Relaxed surfaces of MgGaInSe4 (I-4)

Miller indices refer to the conventional cell with roughly a = 5.8 Å, c = 11.2 Å. A slab's termination, or an adsorbate's site, needn't be the most stable one. Unless it was free, the lattice is the bulk crystal's, which may come from another functional.

A (101) slab (3 Ga, 3 In, 3 Mg and 12 Se atoms), relaxed in r2SCAN+rVV10 with the first 7 atoms held:
21
Lattice="5.7065 0 0 -2.8533 6.3466 0 0 0 28.553" pbc="T T F"
Se -1.222 4.473 12.267
Ga 0 2.498 12.937
Se 4.22 0.642 13.371
In 2.853 5.03 14.212
Se 1.222 3.137 14.923
Mg 2.853 1.216 15.486
Se -1.367 5.522 16.286
Se 1.603 0.695 7.071
Se 4.201 3.302 8.176
Ga -0.315 5.343 8.319
In 0.049 1.377 9.009
Se 1.37 5.752 9.865
Mg 2.89 3.713 10.436
Se 1.463 1.731 11.135
Se 4.459 1.9 17.338
Ga 2.822 6.309 18.053
Se 1.44 4.37 18.395
In 2.94 2.448 19.448
Se 1.229 0.548 20.007
Mg -0.273 4.746 20.249
Se 4.243 3.006 21.495

A (100) slab (4 Ga, 4 In, 4 Mg and 16 Se atoms), relaxed in r2SCAN+rVV10:
28
Lattice="5.7065 0 0 0 11.3381 0 0 0 26.1625" pbc="T T F"
Se 4.315 4.426 7.006
Se 1.528 1.239 7.246
In 5.671 2.908 8.424
Mg 3.168 5.296 8.978
Ga 2.519 0.443 9.145
Se 1.413 9.85 10.01
Se 4.491 7.154 10.164
Se 4.243 1.513 10.268
Se 1.39 4.138 10.362
Ga 0.04 5.669 11.617
In 2.875 8.489 11.706
Mg 5.694 11.269 11.67
Se 4.222 4.211 12.831
Se 1.623 1.429 13.008
Se 1.231 7.098 13.154
Se 4.338 9.88 13.331
Ga 2.813 0 14.545
In 5.685 2.82 14.456
Mg 2.866 5.6 14.492
Se 1.463 9.807 15.801
Se 4.316 7.182 15.894
Se 4.069 1.485 15.999
Se 1.44 4.181 16.153
Ga 0.334 6.112 17.017
Mg 5.392 10.965 17.185
In 2.889 8.577 17.739
Se 1.325 6.908 18.916
Se 4.245 10.095 19.157

A (121) slab (5 Ga, 5 In, 5 Mg and 20 Se atoms), relaxed in r2SCAN+rVV10 with the first 13 atoms held:
35
Lattice="6.9585 0 0 0.0613 10.6558 0 0 0 26.6401" pbc="T T F"
Se 5.658 1.447 11.21
Se 4.761 5.455 11.841
Mg 2.34 4.571 12.001
Se 3.597 9.265 12.149
In 1.201 8.377 12.623
Se 2.302 2.116 12.803
Ga 6.958 1.528 13.246
Se 1.04 6.017 13.699
Se 0.142 10.026 14.331
Mg 4.68 9.141 14.491
Se 5.875 3.179 14.639
In 3.479 2.292 15.113
Se 4.642 6.687 15.293
Se 6.034 0.103 7.075
Se 4.623 3.816 7.813
In 4.072 9.814 8.037
Se 3.408 7.488 8.674
Ga 2.706 3.02 8.773
Se 2.387 0.792 9.325
Mg 6.977 10.654 9.419
Se 1.264 4.695 9.628
In 5.805 3.803 10.089
Se 6.953 8.208 10.335
Ga 4.632 7.578 10.699
Ga 2.347 6.049 15.703
Se 3.772 0.013 16.389
Se 2.401 3.89 16.821
Mg 6.915 3.085 17.059
Se 1.071 7.407 17.255
In 5.576 6.46 17.719
Mg 2.257 9.43 18.038
Ga 5.601 10.194 17.99
Se 0.469 0.74 18.38
Se 5.67 4.278 18.869
Se 4.534 8.527 19.208

A (103) slab (4 Ga, 4 In, 4 Mg and 16 Se atoms), relaxed in r2SCAN+rVV10 with the first 12 atoms held:
28
Lattice="5.7065 0 0 -2.8533 10.2669 0 0 0 26.086" pbc="T T F"
Mg 2.853 0.751 10.64
Se 1.222 2.699 11.105
In 2.853 4.695 11.428
Se 1.367 6.813 11.67
Ga 2.853 8.639 12.215
Se 4.485 0.42 12.614
Se 4.34 4.093 13.472
Mg 0 6.261 13.791
Se -1.631 8.208 14.256
In 0 10.205 14.578
Se 1.367 2.055 14.821
Ga 2.853 3.882 15.366
Se 1.29 3.351 7.016
Se 1.66 7.553 7.017
Mg 2.576 5.34 7.731
Se 4.206 1.228 8.524
In 2.568 9.241 8.512
Ga 0.08 3.088 8.951
Se -1.223 5.131 9.469
Se -1.344 8.82 10.346
Se 1.676 5.996 15.773
Se 1.47 9.585 16.64
Mg 0.029 1.537 17.029
In -0.281 5.693 17.382
Se 4.054 3.524 17.469
Ga -0.36 9.572 18.163
Se -1.211 7.491 18.838
Se 1.479 1.127 19.045
